Relaxed structures: P4/nmm SnO(001) on I41/a SrMoO4(001)

2 cells of SnO(001) on 1 of SrMoO4(001), with [1-10] along [100]; the film is strained by +0.4% and +0.4% in the plane and +0.3% along its normal. The learned potential PET-MAD placed the film on the substrate, for up to three pairs of terminations. DFT then relaxed up to 6 Å on each side of the interface, with the rest of the substrate held and the rest of the film rigid, and the same atoms of each slab alone.

The interface (7 Mo, 48 O, 20 Sn and 7 Sr atoms), relaxed in r2SCAN+rVV10:
82
Lattice="5.3917 0 0 0 5.3917 0 0 0 57.6" pbc="T T F"
O 4.553 1.185 7
O 0.833 4.214 6.998
Mo 5.388 0.002 7.987
Sr 2.691 2.696 7.968
O 1.288 0.849 8.908
O 4.1 4.542 8.907
O 4.12 1.903 9.926
O 1.27 3.488 9.927
Sr 2.694 0 10.893
Mo 5.391 2.695 10.885
O 0.76 1.437 11.873
O 4.63 3.954 11.873
O 3.457 1.424 12.894
O 1.934 3.968 12.894
Sr 0 0 13.874
Mo 2.696 2.696 13.874
O 1.424 1.934 14.854
O 3.968 3.457 14.854
O 3.968 0.761 15.868
O 1.424 4.63 15.868
Mo 2.696 0 16.848
Sr 0 2.696 16.848
O 1.934 1.272 17.828
O 3.457 4.12 17.828
O 4.63 1.272 18.841
O 0.761 4.12 18.841
Mo 0 0 19.821
Sr 2.696 2.696 19.821
O 1.272 0.761 20.801
O 4.12 4.63 20.801
O 4.14 1.933 21.819
O 1.25 3.457 21.82
Mo 5.391 2.695 22.816
Sr 2.695 5.39 22.79
O 0.796 1.425 23.775
O 4.592 3.963 23.775
O 3.55 1.427 24.742
O 1.837 3.961 24.742
Mo 2.693 2.693 25.676
Sr 5.389 5.389 25.738
O 1.532 1.842 26.688
O 3.852 3.544 26.689
Sn 4.057 1.298 28.899
Sn 1.319 4.081 28.899
O 2.688 2.689 29.919
O 5.384 2.69 29.994
O 2.688 5.386 30.076
O 5.384 5.385 30.159
Sn 1.353 1.369 31.181
Sn 4.023 4.01 31.182
Sn 4.036 1.341 33.659
Sn 1.34 4.037 33.659
O 2.688 2.689 34.807
O 5.383 2.688 34.806
O 2.687 5.384 34.806
O 5.384 5.385 34.807
Sn 1.341 1.342 35.954
Sn 4.036 4.038 35.954
Sn 4.036 1.341 38.442
Sn 1.34 4.037 38.442
O 2.688 2.689 39.591
O 5.383 2.688 39.59
O 2.687 5.384 39.59
O 5.384 5.385 39.591
Sn 1.341 1.342 40.738
Sn 4.036 4.038 40.738
Sn 4.036 1.341 43.226
Sn 1.34 4.037 43.226
O 2.688 2.689 44.374
O 5.383 2.688 44.373
O 2.687 5.384 44.373
O 5.384 5.385 44.374
Sn 1.341 1.342 45.521
Sn 4.036 4.038 45.521
Sn 4.04 1.35 48.111
Sn 1.344 4.046 48.111
O 2.69 0.002 49.259
O 5.387 0.002 49.26
O 2.691 2.698 49.26
O 5.386 2.698 49.259
Sn 1.345 1.351 50.416
Sn 4.04 4.047 50.416

The strained slab of P4/nmm SnO(001) alone (20 O and 20 Sn atoms), relaxed in r2SCAN+rVV10:
40
Lattice="5.3917 0 0 0 5.3917 0 0 0 35.84" pbc="T T F"
Sn 1.332 4.027 7.15
Sn 4.027 1.332 7.15
O 2.679 2.679 8.302
O 5.376 2.679 8.302
O 2.68 5.375 8.302
O 5.375 5.375 8.302
Sn 1.332 1.331 9.451
Sn 4.027 4.027 9.451
Sn 4.026 1.327 11.99
Sn 1.33 4.022 11.99
O 2.678 2.674 13.138
O 5.373 2.674 13.137
O 2.677 5.369 13.137
O 5.374 5.37 13.138
Sn 1.33 1.327 14.285
Sn 4.026 4.023 14.285
Sn 4.026 1.327 16.773
Sn 1.33 4.022 16.773
O 2.678 2.674 17.922
O 5.373 2.674 17.921
O 2.677 5.369 17.921
O 5.374 5.37 17.922
Sn 1.33 1.327 19.069
Sn 4.026 4.023 19.069
Sn 4.026 1.327 21.557
Sn 1.33 4.022 21.557
O 2.678 2.674 22.705
O 5.373 2.674 22.704
O 2.677 5.369 22.704
O 5.374 5.37 22.705
Sn 1.33 1.327 23.852
Sn 4.026 4.023 23.852
Sn 4.03 1.335 26.442
Sn 1.334 4.031 26.442
O 2.681 2.683 27.591
O 5.376 2.683 27.59
O 2.68 5.379 27.59
O 5.377 5.379 27.591
Sn 1.334 1.336 28.747
Sn 4.03 4.032 28.747
